Relaxed structures: P63/mmc Mo2GaC(0001) on R-3 CrBr3(0001)

4 cells of Mo2GaC(0001) on 1 of CrBr3(0001), with [2-1-10] along [1-210]; the film is strained by +3.8% and +3.8% in the plane and −5.0% along its normal. The learned potential PET-MAD placed the film on the substrate, for up to three pairs of terminations. DFT then relaxed up to 6 Å on each side of the interface, with the rest of the substrate held and the rest of the film rigid, and the same atoms of each slab alone.

The interface (18 Br, 8 C, 6 Cr, 8 Ga and 16 Mo atoms), relaxed in r2SCAN+rVV10:
56
Lattice="6.3244 0 0 -3.1622 5.4771 0 0 0 43.2" pbc="T T F"
Br 4.101 0.005 7.552
Br 1.116 1.923 7.552
Br 4.27 3.549 7.552
Cr 3.162 1.826 8.99
Cr 0 3.651 8.982
Br -1.108 1.928 10.421
Br 2.046 3.554 10.421
Br -0.938 5.472 10.421
Br 4.278 0.098 13.674
Br 1.108 1.723 13.674
Br 4.101 3.656 13.674
Cr 0 0 15.112
Cr 3.162 1.826 15.104
Br 2.055 0.103 16.543
Br 5.208 1.728 16.543
Br 2.224 3.646 16.543
Br 1.011 1.827 19.777
Br -2.081 3.68 19.774
Br 1.066 5.436 19.773
Cr 6.32 0 21.141
Cr -0.002 3.651 21.14
Br -1.079 5.423 22.748
Br -0.992 1.844 22.755
Br 2.066 3.708 22.751
Mo -0.064 1.84 25.225
Mo 3.162 1.839 25.222
Mo 1.609 4.517 25.224
Mo -1.545 4.635 25.224
C 4.728 0.888 26.249
C 1.563 0.959 26.25
C 3.208 3.666 26.246
C 0.002 3.663 26.259
Mo 0.004 0.01 27.409
Mo 3.173 0.014 27.411
Mo 1.585 2.744 27.409
Mo -1.583 2.756 27.408
Ga 0.006 1.837 29.387
Ga 3.168 1.837 29.387
Ga -1.576 4.575 29.387
Ga 1.587 4.575 29.387
Mo 0.006 0.012 31.372
Mo 3.168 0.012 31.372
Mo -1.575 2.751 31.372
Mo 1.587 2.751 31.372
C 1.586 0.925 32.489
C 4.749 0.925 32.489
C 0.005 3.664 32.489
C 3.168 3.664 32.489
Mo 0.007 1.837 33.601
Mo 3.169 1.837 33.601
Mo -1.574 4.576 33.601
Mo 1.588 4.576 33.601
Ga 0.013 0.01 35.632
Ga 3.175 0.01 35.632
Ga -1.568 2.749 35.632
Ga 1.594 2.749 35.632

The slab of R-3 CrBr3(0001) alone (18 Br and 6 Cr atoms), relaxed in r2SCAN+rVV10:
24
Lattice="6.3244 0 0 -3.1622 5.4771 0 0 0 28.8" pbc="T T F"
Br 4.101 0.005 6.844
Br 1.116 1.923 6.844
Br 4.27 3.549 6.844
Cr 3.162 1.826 8.282
Cr 0 3.651 8.274
Br -1.108 1.928 9.713
Br 2.046 3.554 9.713
Br -0.938 5.472 9.713
Br 4.278 0.098 12.965
Br 1.108 1.723 12.965
Br 4.101 3.656 12.965
Cr 0 0 14.404
Cr 3.162 1.826 14.396
Br 2.055 0.103 15.835
Br 5.208 1.728 15.835
Br 2.224 3.646 15.835
Br 0.938 1.831 19.087
Br -2.046 3.749 19.087
Br 1.108 5.374 19.087
Cr 0 0 20.518
Cr 0 3.651 20.526
Br -0.938 1.821 21.956
Br 2.055 3.754 21.956
Br -1.116 5.379 21.956

The strained slab of P63/mmc Mo2GaC(0001) alone (8 C, 8 Ga and 16 Mo atoms), relaxed in r2SCAN+rVV10:
32
Lattice="6.3244 0 0 -3.1622 5.4771 0 0 0 24" pbc="T T F"
Mo -0.001 1.835 6.773
Mo 3.161 1.835 6.773
Mo -1.582 4.574 6.773
Mo 1.58 4.574 6.773
C 1.58 0.922 7.803
C 4.742 0.922 7.803
C -0.001 3.661 7.803
C 3.161 3.661 7.803
Mo -0.004 0.011 8.96
Mo 3.159 0.011 8.96
Mo -1.585 2.749 8.96
Mo 1.577 2.749 8.96
Ga -0.001 1.834 10.948
Ga 3.162 1.834 10.948
Ga -1.582 4.573 10.948
Ga 1.58 4.573 10.948
Mo 0 0.01 12.934
Mo 3.162 0.01 12.934
Mo -1.581 2.749 12.934
Mo 1.581 2.749 12.934
C 1.58 0.923 14.05
C 4.742 0.923 14.05
C -0.001 3.662 14.05
C 3.161 3.662 14.05
Mo 0 1.835 15.162
Mo 3.163 1.835 15.162
Mo -1.581 4.574 15.162
Mo 1.582 4.574 15.162
Ga 0.006 0.008 17.193
Ga 3.169 0.008 17.193
Ga -1.575 2.747 17.193
Ga 1.588 2.747 17.193

The interface (18 Br, 8 C, 6 Cr, 8 Ga and 16 Mo atoms), relaxed in r2SCAN+rVV10:
56
Lattice="6.3244 0 0 -3.1622 5.4771 0 0 0 44.8" pbc="T T F"
Br 4.101 0.005 7.183
Br 1.116 1.923 7.183
Br 4.27 3.549 7.183
Cr 3.162 1.826 8.622
Cr 0 3.651 8.614
Br -1.108 1.928 10.052
Br 2.046 3.554 10.052
Br -0.938 5.472 10.052
Br 4.278 0.098 13.305
Br 1.108 1.723 13.305
Br 4.101 3.656 13.305
Cr 0 0 14.744
Cr 3.162 1.826 14.736
Br 2.055 0.103 16.174
Br 5.208 1.728 16.174
Br 2.224 3.646 16.174
Br 0.941 1.83 19.518
Br -2.041 3.755 19.519
Br 1.118 5.376 19.518
Cr 0.005 0.003 20.956
Cr 0.006 3.653 20.958
Br -0.923 1.828 22.408
Br 2.054 3.76 22.404
Br -1.109 5.376 22.402
Ga 0.031 0.583 27.125
Ga 3.635 0.671 27.146
Ga 1.906 3.676 27.14
Ga -1.56 3.279 27.172
Mo 1.826 1.607 29.058
Mo 0.232 4.343 29.174
Mo 4.979 1.594 29.314
Mo 3.393 4.344 29.299
C 0.26 2.517 30.27
C 3.364 2.497 30.314
C -1.339 5.283 30.269
C 1.788 5.232 30.356
Mo 0.269 0.713 31.429
Mo 3.347 0.684 31.418
Mo -1.335 3.441 31.445
Mo 1.786 3.39 31.413
Ga 1.811 1.603 33.423
Ga 4.973 1.603 33.423
Ga 0.229 4.342 33.423
Ga 3.392 4.342 33.423
Mo 0.232 0.69 35.424
Mo 3.394 0.69 35.424
Mo -1.349 3.428 35.424
Mo 1.813 3.428 35.424
C 0.231 2.516 36.605
C 3.393 2.516 36.605
C -1.35 5.255 36.605
C 1.812 5.255 36.605
Mo 1.813 1.603 37.569
Mo 4.975 1.603 37.569
Mo 0.232 4.341 37.569
Mo 3.394 4.341 37.569

The strained slab of P63/mmc Mo2GaC(0001) alone (8 C, 8 Ga and 16 Mo atoms), relaxed in r2SCAN+rVV10:
32
Lattice="6.3244 0 0 -3.1622 5.4771 0 0 0 24" pbc="T T F"
Ga 0.231 0.687 6.789
Ga 3.393 0.687 6.789
Ga -1.35 3.425 6.789
Ga 1.812 3.425 6.789
Mo 1.812 1.598 8.836
Mo 4.975 1.598 8.836
Mo 0.231 4.337 8.836
Mo 3.394 4.337 8.836
C 0.228 2.513 9.934
C 3.39 2.513 9.934
C -1.353 5.251 9.934
C 1.809 5.251 9.934
Mo 0.226 0.688 11.045
Mo 3.388 0.688 11.045
Mo -1.356 3.427 11.045
Mo 1.807 3.427 11.045
Ga 1.806 1.601 13.048
Ga 4.968 1.601 13.048
Ga 0.225 4.339 13.048
Ga 3.387 4.339 13.048
Mo 0.228 0.687 15.049
Mo 3.39 0.687 15.049
Mo -1.354 3.426 15.049
Mo 1.809 3.426 15.049
C 0.227 2.513 16.23
C 3.389 2.513 16.23
C -1.355 5.252 16.23
C 1.808 5.252 16.23
Mo 1.808 1.6 17.194
Mo 4.971 1.6 17.194
Mo 0.227 4.339 17.194
Mo 3.39 4.339 17.194
